Relaxed structures: amorphous SiO2/HfO2 with an oxide layer of 75% Sr and 25% Gd

Each slab has the added oxide between SiO2 below and HfO2 above. Learned potentials melted, quenched and relaxed it. DFT then relaxed only its middle, for up to 12 steps.

A slab (Gd2Hf24O105Si24Sr6), relaxed in r2SCAN:
161
Lattice="10.5 0 0 0 10.5 0 0 0 29" pbc="T T F"
O 2.17 0.05 5.193
O 4.675 0.869 5.218
O 9.89 1.242 5.152
O 7.197 1.579 5.395
O 4.207 8.718 5.554
O 5.341 3.475 5.673
Si 0.76 0.581 5.845
Si 3.661 10.243 5.823
Si 5.706 1.906 5.938
O 4.379 6.017 5.932
O 2.787 3.875 6.034
Si 8.631 1.666 6.145
Si 4.265 4.461 6.387
Si 4.683 7.5 6.545
O 0.191 9.733 6.552
O 8.65 3.185 6.734
O 0.354 4.46 6.703
O 1.183 1.843 6.771
O 6.298 7.531 6.806
Si 1.56 3.396 6.982
O 8.454 5.859 7.109
Si 9.352 4.511 7.338
O 8.646 0.603 7.388
O 3.704 10.429 7.448
O 5.608 1.663 7.555
Si 7.62 7.162 7.693
O 8.622 8.437 7.69
Si 9.533 9.768 7.695
O 3.813 7.754 7.901
O 4.452 4.374 8.011
Si 4.726 0.668 8.478
O 2.054 3.38 8.527
O 9.582 4.357 8.934
O 1.615 8.241 9.067
O 5.731 10.007 9.141
Si 3.23 4.368 9.165
O 7.177 6.712 9.152
Si 3.001 7.451 9.231
O 10.135 9.869 9.192
O 2.614 5.881 9.307
O 3.88 1.278 9.727
O 9.812 7.308 9.941
Si 0.308 8.596 9.921
Si 8.236 7.071 10.332
Si 9.254 4.313 10.506
Si 6.647 9.781 10.489
O 3.744 7.905 10.613
O 7.418 0.657 10.684
O 3.656 4.121 10.716
O 7.707 8.565 10.661
O 8.139 3.157 10.786
O 8.355 5.641 11.08
Si 3.297 1.224 11.255
O 1.764 1.661 11.413
O 0.042 4.162 11.378
O 0.801 8.824 11.421
Si 8.184 1.744 11.598
O 9.722 1.27 11.742
O 5.662 9.489 11.746
Si 4.168 8.822 11.906
O 3.331 10.23 11.908
O 4.254 2.193 12.183
Sr 1.313 5.843 12.241
Si 4.077 3.861 12.335
Si 0.59 1.498 12.546
O 5.35 4.667 12.862
O 7.472 1.995 12.991
Si 0.432 9.018 13.001
O 9.329 8.706 13.126
Sr 7.755 4.38 13.309
O 7.246 6.96 13.331
O 4.138 8.052 13.292
O 0.807 0.064 13.373
O 2.842 4.179 13.369
O 9.721 6.048 13.606
O 0.667 2.598 13.701
Sr 5.625 0.801 13.832
Si 8.737 7.319 13.848
O 1.344 8.038 13.857
Gd 5.506 6.708 14.542
O 3.61 1.731 15.117
Hf 2.067 2.934 15.078
O 8.73 7.635 15.422
Sr 2.428 9.959 15.452
O 6.996 0.705 15.692
Sr 0.495 6.629 15.678
O 6.218 5.209 16.035
O 5.935 8.382 16
O 1.111 1.457 16.155
Gd 8.114 9.57 16.273
O 1.458 4.386 16.387
O 0.723 8.808 16.649
Sr 5.595 1.356 17.46
O 4.068 9.849 17.753
Hf 5.827 5.179 17.921
O 4.389 6.636 17.862
Hf 5.495 8.378 17.913
O 9.45 10.478 17.891
Hf 0.454 1.426 17.96
O 9.823 3.194 17.986
O 4.688 3.518 17.959
O 9.843 6.47 18.023
O 1.744 6.63 18.094
Hf 0.823 4.721 18.317
O 6.985 9.671 18.332
Hf 0.62 8.347 18.488
O 1.828 2.767 18.647
O 6.899 7.002 18.558
O 1.487 10.405 18.789
O 7.46 4.643 19.058
O 7.34 1.629 19.351
Hf 8.549 6.453 19.476
Hf 8.622 3.121 19.584
Hf 3.525 3.298 19.555
Hf 3.217 6.634 19.556
Hf 3.262 10.034 19.586
Hf 8.387 10.43 19.555
O 2.185 4.892 19.799
O 4.23 1.374 19.94
O 2.096 8.315 19.907
O 9.489 8.424 19.874
O 9.863 1.419 20.044
O 4.684 5.034 20.05
O 4.628 8.423 19.97
O 9.878 4.86 20.055
O 3.423 3.164 21.667
O 8.674 3.158 21.663
O 3.416 6.674 21.671
O 8.668 6.668 21.664
O 3.414 10.171 21.668
O 8.664 10.169 21.662
O 0.701 3.166 21.856
O 5.951 3.166 21.855
O 0.694 6.668 21.863
O 5.943 6.669 21.865
O 0.692 10.169 21.862
O 5.942 10.167 21.864
Hf 10.08 1.418 22.148
Hf 10.085 4.914 22.147
Hf 10.079 8.419 22.149
Hf 4.83 1.418 22.151
Hf 4.834 4.915 22.152
Hf 4.827 8.419 22.157
Hf 2.167 3.166 23.25
Hf 7.418 3.163 23.247
Hf 7.418 6.666 23.249
Hf 7.415 10.167 23.249
Hf 2.165 6.668 23.253
Hf 2.163 10.169 23.253
O 3.458 1.419 23.625
O 8.708 1.413 23.622
O 3.462 4.917 23.621
O 8.713 4.912 23.615
O 3.457 8.423 23.629
O 8.709 8.418 23.619
O 1.016 1.421 23.677
O 6.268 1.419 23.677
O 1.021 4.915 23.676
O 6.274 4.914 23.677
O 1.016 8.418 23.676
O 6.268 8.417 23.679

A slab (Gd2Hf24O105Si24Sr6), relaxed in r2SCAN:
161
Lattice="10.5 0 0 0 10.5 0 0 0 29" pbc="T T F"
O 2.688 8.373 5.124
O 8.114 7.74 5.221
O 5.634 8.903 5.164
O 0.233 7.231 5.446
O 8.917 5.226 5.456
O 9.83 2.774 5.669
O 2.514 5.866 5.794
Si 4.132 8.754 5.826
O 1.936 1.716 5.944
O 7.098 3.295 5.873
Si 9.237 6.753 5.884
Si 1.753 7.309 5.971
Si 7.04 8.724 5.968
O 4.581 2.198 6.134
O 4.945 4.82 6.115
Si 8.638 3.799 6.17
O 7.721 10.191 6.187
O 3.812 10.216 6.434
O 10.269 0.332 6.54
Si 0.407 1.832 6.496
Si 5.612 3.394 6.538
Si 3.354 1.25 6.645
Si 3.883 5.871 6.689
O 4.424 7.41 6.714
Si 8.854 0.055 7.3
O 9.16 6.843 7.507
O 6.888 8.104 7.49
O 1.863 7.658 7.591
O 8.757 3.938 7.796
O 0.353 2.418 8.034
O 8.46 1.379 8.15
O 5.71 3.415 8.142
O 3.043 1.366 8.214
O 3.432 5.638 8.244
O 9.001 9.326 8.344
Si 8.254 7.881 8.361
Si 9.342 2.672 8.628
Si 2.546 6.866 8.869
Si 3.418 1.099 9.742
Si 5.612 3.035 9.743
O 4.618 0.033 9.841
O 8.164 7.21 9.772
O 3.462 7.855 9.781
O 1.396 6.329 9.907
O 6.518 1.716 10.08
O 4.044 2.617 10.113
O 9.323 3.156 10.178
O 2.212 0.649 10.694
O 0.713 8.849 10.655
Si 5.931 0.327 10.767
O 10.149 0.753 10.765
O 6.075 4.245 10.758
O 6.787 9.459 10.834
Gd 8.622 5.487 10.944
Si 0.925 7.34 11.2
O 4.204 5.882 11.254
Si 3.734 7.455 11.347
Si 0.886 10.332 11.332
Si 9.801 2.16 11.495
Sr 2.441 4.154 11.513
O 6.667 6.63 11.649
O 10.258 6.53 11.892
Si 5.618 5.367 11.967
Si 6.513 8.306 12.006
O 2.299 7.381 12.112
O 4.83 8.333 12.105
O 5.435 0.701 12.248
O 0.55 2.877 12.171
O 8.481 1.98 12.39
O 7.989 4.526 12.838
O 3.889 2.836 12.885
O 0.953 10.277 12.918
O 7.306 8.528 13.326
Si 5.015 1.778 13.382
Si 7.911 3.05 13.506
O 5.373 5.215 13.509
O 6.381 2.57 13.844
Sr 1.992 1.677 13.954
Sr 7.345 6.457 14.64
O 4.387 1.082 14.693
O 8.797 2.918 14.821
Sr 0.145 9.478 15.452
Sr 4.888 3.666 15.727
O 1.068 4.171 15.742
Sr 4.529 9.361 15.847
O 0.701 1.254 15.855
O 2.172 8.575 16.091
Hf 10.229 2.886 16.206
O 6.776 4.884 16.246
O 6.56 8.02 16.282
O 0.558 6.759 17.737
O 3.339 2.853 17.781
O 8.683 2.974 17.786
Gd 1.838 4.865 17.843
O 3.319 6.624 17.843
O 6.071 2.847 17.893
O 0.746 10.02 17.919
O 8.532 10.082 17.869
O 5.987 10.181 17.885
O 0.725 2.856 18.011
O 8.246 6.523 18.041
Hf 1.939 8.258 18.034
Hf 7.244 8.415 18.025
O 3.314 10.123 17.956
Hf 7.313 4.635 18.067
Hf 1.911 1.196 18.32
Hf 7.161 1.235 18.411
O 5.645 4.969 19.134
O 5.667 8.097 19.259
Hf 4.54 3.032 19.387
Hf 9.815 6.606 19.408
O 0.369 4.847 19.536
Hf 4.386 6.511 19.502
Hf 4.6 9.993 19.462
Hf 9.883 9.965 19.483
Hf 9.884 3.059 19.555
O 0.479 8.272 19.704
O 0.493 1.216 19.79
O 5.709 1.264 19.803
O 3.196 1.302 19.909
O 8.451 1.306 19.93
O 8.396 4.608 19.916
O 3.242 4.719 19.897
O 3.207 8.308 19.9
O 8.447 8.347 19.896
O 4.348 3.021 21.571
O 9.599 3.014 21.573
O 4.354 6.514 21.571
O 9.602 6.516 21.57
O 4.352 10.012 21.573
O 9.602 10.013 21.572
O 1.823 3.014 21.768
O 7.073 3.015 21.767
O 1.829 6.517 21.762
O 7.078 6.516 21.77
O 1.826 10.015 21.768
O 7.076 10.014 21.764
Hf 2.939 1.265 22.057
Hf 8.19 1.265 22.057
Hf 2.941 4.766 22.055
Hf 8.19 4.765 22.056
Hf 2.945 8.266 22.056
Hf 8.194 8.265 22.058
Hf 0.353 3.014 23.157
Hf 5.602 3.015 23.154
Hf 0.359 6.515 23.152
Hf 5.607 6.515 23.156
Hf 0.357 10.013 23.156
Hf 5.61 10.013 23.155
O 4.313 1.271 23.526
O 9.562 1.266 23.529
O 4.31 4.768 23.531
O 9.562 4.768 23.527
O 4.318 8.264 23.531
O 9.568 8.266 23.53
O 1.502 1.264 23.584
O 6.753 1.263 23.58
O 1.503 4.765 23.578
O 6.752 4.764 23.581
O 1.509 8.263 23.579
O 6.759 8.266 23.582

A slab (Gd2Hf24O105Si24Sr6), relaxed in r2SCAN:
161
Lattice="10.5 0 0 0 10.5 0 0 0 29" pbc="T T F"
O 8.064 9.692 5.11
O 6.904 7.275 5.351
O 8.141 2.042 5.551
O 1.685 6.778 5.621
O 9.667 7.594 5.625
O 1.143 9.414 5.615
O 4.306 6.373 5.747
Si 8.178 8.204 5.815
O 1.596 1.596 5.928
O 2.412 4.269 5.989
Si 8.206 0.493 6.104
Si 0.683 7.931 6.149
O 10.346 3.455 6.303
Si 2.838 5.842 6.274
Si 5.647 7.048 6.403
Si 0.858 0.258 6.497
O 9.749 0.4 6.619
Si 1.409 3.101 6.562
Si 8.802 3.103 6.628
O 8.108 4.556 6.803
O 5.395 8.51 7.133
O 6.993 0.261 7.199
O 7.948 8.412 7.436
O 6.148 6.028 7.551
O 0.767 7.976 7.779
O 2.857 6.079 7.868
Si 6.639 9.309 7.868
O 8.52 2.298 8.024
O 1.36 10.481 8.019
O 1.627 2.932 8.149
Si 7.375 5.182 8.12
O 8.499 6.197 8.893
Si 0.899 9.18 8.87
O 6.852 3.969 9.054
Si 7.691 2.615 9.421
Si 3.022 5.691 9.43
O 9.747 8.942 9.427
O 6.458 9.386 9.459
O 6.382 1.639 9.574
O 3.659 2.127 9.707
Si 2.156 2.797 9.667
O 4.526 5.169 9.704
Si 9.225 7.36 9.844
O 2.162 4.426 10.038
O 1.664 9.04 10.223
O 2.792 6.987 10.322
Si 5.049 1.815 10.482
O 0.133 6.787 10.459
O 1.167 2.148 10.724
O 8.579 2.68 10.749
O 8.246 7.528 11.12
Si 6.229 9.698 11.05
O 5.037 0.346 11.235
Sr 10.019 0.393 11.208
Si 5.074 4.823 11.167
Si 1.458 7.533 11.167
O 6.489 5.588 11.297
O 5.273 3.196 11.413
O 5.877 8.255 11.752
O 7.554 10.278 11.804
Si 6.967 7.027 12.002
Sr 0.468 4.083 12.094
O 1.674 6.205 12.329
O 4.169 5.339 12.422
O 1.143 8.577 12.451
Sr 7.423 3.683 13.003
Si 3.021 6.18 13.226
Si 7.761 0.239 13.462
O 9.362 0.495 13.501
O 7.242 6.535 13.479
O 3.394 7.765 13.579
O 6.816 1.535 13.669
Si 2.168 8.941 13.675
O 2.705 10.441 13.682
O 9.498 3.913 14.007
O 7.178 9.584 14.423
Sr 4.936 0.306 14.719
O 2.73 5.552 14.66
O 1.34 3.146 14.819
Sr 0.685 0.642 15.097
O 1.478 8.687 15.134
Si 10.367 3.701 15.349
Sr 6.966 7.548 15.555
Gd 3.058 3.829 16.109
Gd 2.993 7.353 16.142
O 10.398 5.094 16.228
O 9.909 2.39 16.273
O 4.663 8.884 16.327
O 4.362 2.049 16.36
O 4.567 5.614 16.448
O 1.21 7.321 17.949
O 9.116 7.389 17.917
O 8.995 0.196 18.01
O 1.02 0.253 17.966
O 1.299 3.68 17.951
O 6.042 0.301 18.115
O 6.385 3.828 18.1
O 6.376 7.314 18.055
Hf 5.121 2.199 18.207
O 3.878 3.858 18.236
Hf 10.252 5.579 18.179
Hf 10.129 2.05 18.259
O 9.202 3.846 18.281
O 3.842 7.271 18.262
Hf 5.084 8.945 18.281
Hf 5.001 5.548 18.405
Hf 10.158 9.064 18.446
O 3.473 1.794 19.394
O 3.442 9.327 19.415
Hf 2.172 0.333 19.624
Hf 7.543 0.31 19.577
Hf 2.382 3.771 19.603
Hf 7.697 3.839 19.63
Hf 2.358 7.255 19.617
Hf 7.677 7.296 19.617
O 8.698 1.982 19.754
O 8.79 5.654 19.762
O 0.98 5.541 19.934
O 3.477 5.543 19.903
O 8.759 9.052 19.876
O 0.936 2.07 20.032
O 0.936 9.013 20.047
O 6.226 2.056 20.06
O 6.285 5.584 20.075
O 6.237 9.026 20.055
O 2.103 0.297 21.702
O 7.352 0.303 21.709
O 2.103 3.804 21.703
O 7.358 3.8 21.711
O 2.107 7.299 21.703
O 7.358 7.294 21.707
O 4.827 0.302 21.905
O 10.072 0.3 21.894
O 4.828 3.8 21.896
O 10.079 3.804 21.907
O 4.831 7.3 21.904
O 10.079 7.303 21.899
Hf 0.688 2.05 22.183
Hf 5.943 2.052 22.194
Hf 5.945 5.549 22.191
Hf 0.694 5.554 22.188
Hf 0.692 9.053 22.184
Hf 5.941 9.051 22.191
Hf 3.352 0.299 23.289
Hf 8.606 0.299 23.291
Hf 3.355 3.799 23.287
Hf 8.606 3.801 23.297
Hf 3.355 7.299 23.29
Hf 8.608 7.3 23.292
O 2.056 2.05 23.655
O 9.751 2.046 23.711
O 4.497 2.054 23.715
O 7.309 2.054 23.67
O 4.499 5.545 23.71
O 7.309 5.55 23.669
O 2.057 5.555 23.665
O 9.753 5.555 23.716
O 4.501 9.049 23.715
O 7.312 9.049 23.661
O 2.059 9.052 23.659
O 9.754 9.052 23.712

A slab (Gd2Hf24O105Si24Sr6), relaxed in r2SCAN:
161
Lattice="10.5 0 0 0 10.5 0 0 0 29" pbc="T T F"
O 3.106 8.949 5.073
O 0.48 10.253 5.102
O 5.95 8.423 5.224
O 4.925 0.256 5.553
O 8.492 9.428 5.661
O 8.967 1.576 5.802
Si 4.584 9.181 5.751
Si 1.683 9.349 5.796
O 7.892 6.78 5.899
Si 9.61 0.079 5.98
Si 7.364 8.308 6.068
O 0.907 7.991 6.189
O 6.48 2.259 6.316
O 8.209 4.13 6.492
O 10.202 5.732 6.612
Si 8.014 2.541 6.724
Si 5.309 1.259 6.757
Si 8.597 5.654 6.843
O 3.987 2.076 7.126
O 2.145 10.183 7.108
Si 0.682 6.831 7.268
O 4.511 8.769 7.345
O 10.131 0.107 7.538
O 2.105 6.207 7.639
O 7.072 8.589 7.651
O 5.833 0.377 8.02
Si 1.116 0.447 8.101
O 1.533 2.036 8.086
O 8.243 2.182 8.296
Si 3.064 2.583 8.324
Si 5.747 9.278 8.29
O 3.358 4.165 8.392
O 8.265 6.064 8.393
O 0.012 7.313 8.672
Si 2.675 5.5 8.959
Si 9.223 6.774 9.497
O 1.248 10.301 9.549
O 3.781 6.469 9.69
O 5.521 8.564 9.731
O 3.498 1.9 9.766
Si 7.851 2.164 9.876
O 1.543 5.096 10.034
O 6.654 3.329 10.137
O 9.553 5.522 10.421
O 7.444 0.792 10.5
Si 4.996 7.158 10.534
O 8.759 7.951 10.529
O 9.17 2.85 10.616
O 6.148 5.936 10.649
Si 1.268 10.033 11.12
Si 3.106 1.971 11.341
Si 6.461 4.453 11.258
Si 9.32 4.263 11.356
O 2.027 8.63 11.443
Si 1.595 4.724 11.623
O 2.529 3.427 11.677
O 10.255 9.904 11.701
O 2.077 0.787 11.773
Sr 6.059 10.04 11.863
O 4.879 7.736 12.007
Si 9.383 8.53 11.95
O 7.896 4.572 12.136
O 4.421 1.815 12.292
O 0.159 4.256 12.273
O 2.145 6.03 12.379
O 5.407 4.221 12.478
O 10.476 7.46 12.553
Si 1.633 7.561 12.634
O 8.199 8.786 13.007
Si 4.726 3.032 13.447
Sr 6.52 6.564 13.464
O 2.131 8.05 14.055
O 5.875 10.162 14.234
O 5.982 2.378 14.309
O 3.5 3.478 14.307
O 5.023 7.301 15.09
Gd 3.838 9.125 15.133
Gd 8.607 9.886 15.142
Si 5.686 0.977 15.189
O 4.142 0.896 15.672
Sr 8.427 3.484 15.68
O 7.141 5.667 15.733
O 10.268 0.821 15.867
Sr 1.904 2.398 15.883
Sr 1.039 6.815 15.953
O 10.086 8.664 16.124
O 6.981 0.906 16.205
O 0.087 4.439 16.35
Hf 6.188 7.156 16.613
O 7.471 8.694 16.59
O 2.283 9.247 16.758
O 4.962 9.002 17.182
Hf 0.344 10.012 17.354
O 2.156 6.061 18.005
Hf 6.819 10.119 18.007
O 1.864 0.831 18.063
O 8.619 3.155 18.066
O 5.284 6.079 18.112
O 8.854 0.08 18.217
O 1.933 3.476 18.161
O 5.311 3.549 18.234
O 8.702 5.694 18.229
O 5.147 0.761 18.268
Hf 10.368 4.511 18.344
Hf 3.509 9.998 18.289
Hf 3.561 4.574 18.626
Hf 7.092 4.545 18.731
O 0.652 8.522 18.862
O 6.625 8.465 19.17
Sr 8.923 7.726 19.544
O 3.549 8.38 19.512
Hf 1.808 7.151 19.649
Hf 8.851 1.711 19.658
Hf 1.75 1.993 19.731
Hf 5.297 2.063 19.776
O 10.474 3.065 19.758
Hf 5.247 7.24 19.805
O 7.029 0.589 20.031
O 3.54 3.149 20.048
O 0.27 5.855 20.025
O 7.091 3.095 20.07
O 0.065 0.645 20.203
O 3.461 0.593 20.15
O 3.579 5.855 20.192
O 6.821 5.864 20.212
O 1.785 1.761 21.812
O 5.286 1.761 21.816
O 8.786 1.762 21.816
O 1.787 7.013 21.821
O 5.286 7.009 21.819
O 8.789 7.013 21.818
O 1.789 4.486 22.011
O 5.288 4.482 22.012
O 8.789 4.486 22.016
O 1.789 9.734 22.014
O 5.289 9.732 22.01
O 8.787 9.734 22.012
Hf 0.037 0.349 22.297
Hf 3.54 0.347 22.296
Hf 7.039 0.349 22.299
Hf 0.038 5.601 22.303
Hf 3.539 5.599 22.301
Hf 7.039 5.598 22.3
Hf 1.788 3.011 23.398
Hf 5.287 3.01 23.402
Hf 8.788 3.011 23.402
Hf 1.787 8.263 23.406
Hf 5.288 8.261 23.402
Hf 8.787 8.262 23.403
O 0.038 1.716 23.769
O 3.538 1.715 23.767
O 7.039 1.715 23.773
O 0.041 4.156 23.826
O 3.538 4.157 23.826
O 7.037 4.156 23.828
O 0.037 6.967 23.777
O 3.539 6.966 23.774
O 7.038 6.966 23.772
O 0.037 9.409 23.826
O 3.539 9.408 23.826
O 7.036 9.407 23.827

A slab (Gd2Hf24O105Si24Sr6), relaxed in r2SCAN:
161
Lattice="10.5 0 0 0 10.5 0 0 0 29" pbc="T T F"
O 5.563 3.87 5.168
O 8.309 4.967 5.182
O 2.836 3.386 5.402
O 0.028 6.51 5.441
O 0.514 9.245 5.557
O 0.252 3.848 5.665
O 1.137 1.319 5.86
Si 7.028 4.199 5.87
Si 9.777 5.136 5.904
Si 4.324 3.213 6.044
O 6.629 0.207 6.062
O 9.182 0.542 6.081
O 7.637 2.713 6.078
Si 1.472 2.885 6.138
O 4.456 1.588 6.173
O 4.326 9.26 6.221
Si 0.607 7.782 6.271
Si 0.201 0.11 6.393
Si 5.103 0.162 6.614
Si 7.81 1.194 6.578
O 2.194 7.564 6.59
O 6.644 5.121 7.165
Si 3.623 8.075 7.16
O 4.559 6.758 7.374
O 4.365 4.037 7.466
O 9.522 5.233 7.491
O 10.154 7.907 7.595
O 1.792 2.909 7.73
Si 5.218 5.362 7.933
O 0.399 10.289 8.014
O 5.194 0.178 8.222
O 7.838 1.337 8.179
O 3.38 8.829 8.586
Si 10.381 8.952 8.827
O 9.395 3.247 9.107
Si 9.72 4.867 9.058
Si 1.805 3.524 9.221
O 0.871 4.838 9.312
Si 4.157 10.05 9.312
Si 8.291 2.159 9.476
O 5.256 5.509 9.54
O 8.918 9.245 9.463
O 3.154 0.749 9.699
O 3.189 4.057 9.816
O 0.82 8.477 10.041
O 7.031 2.967 10.09
O 1.329 2.431 10.345
O 9.222 5.748 10.257
O 8.755 1.083 10.626
Si 4.237 4.923 10.682
O 4.766 9.466 10.706
Si 2.266 1.258 10.942
Si 8.603 9.985 10.856
O 1.376 0.069 11.531
O 5.777 1.197 11.528
Si 6.243 2.719 11.461
O 5.049 3.792 11.542
O 7.231 9.543 11.534
Si 0.758 9.105 11.563
Sr 0.589 5.813 11.799
O 3.624 5.9 11.785
Si 5.745 10.121 11.86
O 9.686 9.412 11.955
O 3.178 1.668 12.197
O 1.392 8.038 12.514
O 7.053 3.104 12.803
Sr 3.632 7.935 13.27
O 5.314 9.683 13.319
Si 3.032 1.772 13.818
O 1.817 2.858 14.009
O 9.281 3.351 14.021
Sr 5.054 4.438 13.992
Si 7.812 2.578 14.151
O 10.003 6.581 14.16
O 7.682 1.003 14.357
Sr 8.864 9.322 14.436
O 2.718 0.291 14.523
O 4.397 2.253 14.472
O 6.708 6.114 14.56
O 2.198 6.487 14.745
O 10.395 0.654 14.98
Hf 0.266 2.532 15.18
Si 0.696 7.031 15.164
O 7.197 3.409 15.406
Gd 8.601 5.301 15.388
O 0.733 8.634 15.417
Sr 5.538 0.44 15.507
Hf 1.494 10.422 16.015
O 4.279 7.961 16.143
O 7.513 8.13 16.201
O 4.557 5.263 16.306
Hf 5.968 6.742 16.264
O 1.445 1.84 16.628
O 0.532 6.273 16.616
Hf 2.789 6.124 16.702
O 9.827 3.588 16.757
O 7.179 5.43 17.334
O 2.487 4.314 17.386
O 5.761 2.251 17.648
O 2.794 10.193 17.632
Gd 7.735 3.264 17.769
O 9.397 9.6 17.829
O 5.961 9.944 17.825
Hf 7.674 8.648 18.144
Hf 4.128 8.662 18.142
Hf 4.188 3.323 18.329
Hf 0.863 3.423 18.273
O 2.737 7.273 18.312
O 5.75 7.407 18.354
O 0.346 1.637 19.033
O 2.492 2.57 19.029
O 7.974 1.545 19.071
O 8.238 7.115 19.237
Hf 9.572 0.268 19.445
Hf 6.126 0.751 19.367
Hf 2.509 0.653 19.497
O 4.863 4.688 19.488
Hf 6.65 5.863 19.474
Sr 0.266 6.934 19.513
O 4.447 1.728 19.703
O 7.755 4.313 19.813
O 0.661 4.548 19.795
O 0.9 9.747 19.916
O 4.201 9.706 19.865
O 7.695 9.737 19.92
O 2.605 0.481 21.525
O 6.11 0.478 21.524
O 9.608 0.482 21.526
O 2.614 5.731 21.538
O 6.113 5.73 21.538
O 9.615 5.735 21.545
O 2.609 3.204 21.73
O 6.112 3.203 21.727
O 9.611 3.207 21.733
O 6.111 8.449 21.723
O 2.613 8.451 21.722
O 9.612 8.454 21.731
Hf 0.862 4.322 22.026
Hf 4.361 4.319 22.019
Hf 7.861 4.322 22.024
Hf 0.863 9.569 22.007
Hf 4.362 9.568 22.005
Hf 7.861 9.567 22.009
Hf 2.608 1.729 23.113
Hf 6.109 1.729 23.112
Hf 9.608 1.729 23.114
Hf 2.615 6.985 23.12
Hf 6.112 6.983 23.121
Hf 9.614 6.986 23.127
O 0.857 0.434 23.482
O 4.36 0.436 23.477
O 7.858 0.435 23.481
O 0.859 2.876 23.548
O 4.359 2.877 23.542
O 7.858 2.876 23.546
O 0.869 5.689 23.502
O 4.365 5.688 23.493
O 7.862 5.688 23.499
O 0.866 8.132 23.541
O 4.363 8.133 23.541
O 7.86 8.131 23.542

A slab (Gd2Hf24O105Si24Sr6), relaxed in r2SCAN:
161
Lattice="10.5 0 0 0 10.5 0 0 0 29" pbc="T T F"
O 8.124 0.929 5.288
O 7.974 6.078 5.432
O 9.106 3.44 5.489
O 7.489 8.835 5.505
O 5.513 0.102 5.602
O 0.269 1.223 5.56
Si 9.298 1.867 5.927
Si 7.098 10.354 5.95
O 2.879 0.58 6.101
O 4.642 2.486 6.193
Si 8.251 4.642 6.211
O 5.643 7.14 6.226
Si 7.268 7.373 6.186
O 6.774 4.021 6.411
O 4.247 4.987 6.448
O 1.047 9.253 6.365
Si 1.318 0.357 6.481
Si 4.408 0.924 6.485
O 2.831 7.26 6.545
Si 5.257 3.793 6.88
Si 4.265 6.544 6.868
Si 1.547 7.996 7.271
O 9.171 1.807 7.547
O 7.22 0.104 7.562
O 9.016 5.047 7.6
O 0.276 7.023 7.554
O 8.074 7.434 7.619
O 1.049 0.831 8.018
O 4.71 0.629 8.075
Si 9.333 6.546 8.174
O 5.75 8.758 8.379
O 5.366 3.629 8.492
O 4.401 6.579 8.49
Si 6.03 10.327 8.616
Si 10.263 1.562 8.699
O 2.059 8.61 8.679
O 2.837 3.448 9.052
O 0.241 3.03 9.226
Si 5.165 7.629 9.453
Si 4.353 3.566 9.735
O 9.6 6.557 9.764
O 7.364 2.498 9.934
O 9.726 0.795 10.021
Si 1.574 3.38 10.097
O 6.266 0.141 10.179
Si 2.532 8.764 10.178
Sr 8.713 4.197 10.43
O 4.053 8.298 10.431
O 4.725 2.224 10.534
O 6.142 6.778 10.455
O 2.444 10.311 10.542
Si 6.283 1.698 10.746
O 1.088 4.758 10.829
O 4.435 4.819 10.781
O 9.6 8.871 10.806
Si 10.391 7.511 10.906
O 1.492 7.768 10.934
O 1.833 2.288 11.271
Si 9.6 10.409 11.429
Si 5.521 5.735 11.646
Si 1.999 0.716 11.808
O 6.801 4.675 11.977
O 0.526 0.147 12.214
O 10.226 6.608 12.237
O 6.471 1.934 12.35
Si 0.611 5.195 12.357
O 8.437 10.449 12.484
O 9.853 4.215 12.723
O 3.005 0.663 13.017
O 5.058 6.504 12.951
Si 6.559 3.401 13.066
O 1.796 5.22 13.371
O 5.159 3.738 13.732
Sr 2.803 2.985 13.849
O 7.929 3.212 13.981
Sr 7.867 8.606 14.044
O 0.195 2.313 14.145
Si 9.577 3.471 14.228
Sr 4.085 9.208 14.259
Gd 4.79 5.542 15.281
O 6.228 9.842 15.332
Gd 0.31 0.5 15.457
O 9.791 4.463 15.485
Sr 1.083 6.207 15.511
O 9.603 9.168 15.628
O 6.045 7.273 15.672
O 2.357 10.18 15.674
Sr 7.037 1.546 15.765
O 2.829 4.296 15.863
O 3.167 7.574 15.958
O 5.977 3.822 16.139
O 9.296 2.02 16.468
Hf 6.315 8.644 17.042
Hf 2.511 8.932 17.221
O 8.085 7.457 17.393
O 0.779 7.709 17.433
Hf 9.737 3.62 17.579
O 7.832 10.054 17.634
O 0.669 10.273 17.628
O 0.838 5.066 17.657
O 4.4 5.268 17.706
Hf 9.563 8.84 17.724
O 4.467 9.743 17.663
Hf 2.645 3.984 17.79
O 1.23 2.529 17.939
O 7.927 4.561 17.898
Hf 5.939 3.829 18.022
O 6.487 1.911 18.264
O 4.077 2.625 18.39
O 5.984 7.536 18.815
Hf 4.496 0.744 19.049
O 2.738 7.638 19.025
O 9.44 2.217 19.117
Hf 7.97 6.258 19.077
Hf 0.85 6.455 19.15
Hf 7.91 0.843 19.185
Hf 0.704 1.034 19.158
Hf 4.362 6.52 19.264
O 9.622 7.537 19.359
O 2.613 0.162 19.538
O 2.605 5.066 19.628
O 9.704 5.068 19.632
O 9.62 10.198 19.621
O 6.129 5.095 19.69
O 6.153 10.358 19.749
O 0.885 0.996 21.28
O 4.385 1.003 21.276
O 7.885 1.003 21.279
O 0.889 6.246 21.284
O 4.386 6.254 21.281
O 7.884 6.255 21.284
O 0.887 3.72 21.474
O 4.386 3.728 21.477
O 7.889 3.729 21.472
O 0.885 8.97 21.465
O 4.386 8.976 21.479
O 7.885 8.977 21.477
Hf 2.636 4.841 21.766
Hf 6.137 4.846 21.762
Hf 9.639 4.843 21.765
Hf 2.635 10.09 21.758
Hf 6.135 10.093 21.764
Hf 9.636 10.092 21.759
Hf 0.885 2.252 22.865
Hf 4.385 2.255 22.862
Hf 7.886 2.259 22.861
Hf 0.886 7.507 22.863
Hf 4.385 7.505 22.868
Hf 7.885 7.508 22.868
O 2.634 0.96 23.23
O 6.133 0.965 23.233
O 9.634 0.962 23.232
O 2.638 6.213 23.238
O 6.134 6.214 23.236
O 9.636 6.215 23.237
O 2.634 3.402 23.294
O 6.138 3.405 23.287
O 9.636 3.404 23.291
O 2.631 8.655 23.289
O 6.136 8.656 23.296
O 9.639 8.657 23.288
